Relaxed surfaces of Rb2V3O8 (P4bm)

Miller indices refer to the conventional cell with roughly a = 8.9 Å, c = 5.6 Å. A slab's termination, or an adsorbate's site, needn't be the most stable one. Unless it was free, the lattice is the bulk crystal's, which may come from another functional.

A (100) slab (16 O, 4 Rb and 6 V atoms, net moment 2 μB), relaxed in r2SCAN with the first 16 atoms held:
26
Lattice="5.6148 0 0 0 8.8844 0 0 0 25.8057" pbc="T T F"
V 2.624 0 10.682
O 4.222 0 10.682
O 2.022 4.442 10.682
O 2.06 7.174 11.433
O 4.299 5.599 11.838
V 2.668 5.631 11.871
Rb 0.004 2.938 12.186
O 2.06 0.751 12.392
O 2.06 5.194 13.413
Rb 0.004 7.38 13.619
V 2.668 1.189 13.935
O 4.299 1.157 13.967
O 2.06 2.732 14.373
O 2.022 0 15.124
V 2.624 4.442 15.124
O 4.222 4.442 15.124
O 2.14 3.753 8.06
Rb 5.575 5.509 9.016
V 2.617 3.137 9.483
O 4.248 3.191 9.601
O 2.008 1.425 9.733
O 2.008 5.868 16.073
O 4.248 7.634 16.205
V 2.617 7.579 16.323
Rb 5.575 1.066 16.79
O 2.14 8.195 17.746

A (100) slab (16 O, 4 Rb and 6 V atoms, net moment 2 μB), relaxed in r2SCAN with the first 18 atoms held:
26
Lattice="5.6148 0 0 0 8.8844 0 0 0 25.8057" pbc="T T F"
O 2.14 3.753 6.81
Rb 5.575 5.509 7.766
V 2.617 3.137 8.233
O 4.248 3.191 8.351
O 2.008 1.425 8.483
V 2.624 0 9.432
O 4.222 0 9.432
O 2.022 4.442 9.432
O 2.06 7.174 10.183
V 2.668 5.631 10.621
O 4.299 5.599 10.588
Rb 0.004 2.938 10.936
O 2.06 0.751 11.142
O 2.06 5.194 12.163
Rb 0.004 7.38 12.369
V 2.668 1.189 12.685
O 4.299 1.157 12.717
O 2.06 2.732 13.123
O 4.341 4.3 13.632
V 2.751 4.497 13.724
O 2.072 8.782 13.793
O 2.229 5.851 14.802
O 4.362 7.726 14.955
V 2.733 7.592 15.055
Rb 0.093 1.167 15.471
O 2.208 8.218 16.455

A (100) slab with NH3 added as an adsorbate (3 H, 1 N, 16 O, 4 Rb and 6 V atoms, net moment 2 μB), relaxed in r2SCAN with the first 18 atoms held:
30
Lattice="5.6148 0 0 0 8.8844 0 0 0 25.8057" pbc="T T F"
O 2.14 3.753 6.81
Rb 5.575 5.509 7.766
V 2.617 3.137 8.233
O 4.248 3.191 8.351
O 2.008 1.425 8.483
V 2.624 0 9.432
O 4.222 0 9.432
O 2.022 4.442 9.432
O 2.06 7.174 10.183
V 2.668 5.631 10.621
O 4.299 5.599 10.588
Rb 0.004 2.938 10.936
O 2.06 0.751 11.142
O 2.06 5.194 12.163
Rb 0.004 7.38 12.369
V 2.668 1.189 12.685
O 4.299 1.157 12.717
O 2.06 2.732 13.123
O 2.032 0.003 13.883
V 2.405 4.461 13.897
O 3.938 4.326 14.349
O 1.814 6.136 14.678
O 4.263 7.441 14.79
H 0.079 3.911 14.985
V 2.649 7.624 15.02
N 1.027 3.687 15.324
H 1.113 2.678 15.381
H 1.136 4.117 16.233
O 2.421 8.123 16.611
Rb 5.317 8.305 17.005

A (100) slab with NH3 added as an adsorbate (3 H, 1 N, 16 O, 4 Rb and 6 V atoms, net moment 2 μB), relaxed in r2SCAN with the first 18 atoms held:
30
Lattice="5.6148 0 0 0 8.8844 0 0 0 25.8057" pbc="T T F"
O 2.14 3.753 6.81
Rb 5.575 5.509 7.766
V 2.617 3.137 8.233
O 4.248 3.191 8.351
O 2.008 1.425 8.483
V 2.624 0 9.432
O 4.222 0 9.432
O 2.022 4.442 9.432
O 2.06 7.174 10.183
V 2.668 5.631 10.621
O 4.299 5.599 10.588
Rb 0.004 2.938 10.936
O 2.06 0.751 11.142
O 2.06 5.194 12.163
Rb 0.004 7.38 12.369
V 2.668 1.189 12.685
O 4.299 1.157 12.717
O 2.06 2.732 13.123
O 4.271 4.365 13.829
V 2.675 4.461 13.817
O 2.026 8.853 13.807
O 2.066 6.047 14.674
O 4.303 7.707 14.998
V 2.661 7.66 15.067
Rb 5.592 1.115 15.336
N 2.236 3.759 15.846
H 1.283 4.062 16.025
H 2.354 2.795 16.138
H 2.814 4.352 16.432
O 2.1 8.3 16.472
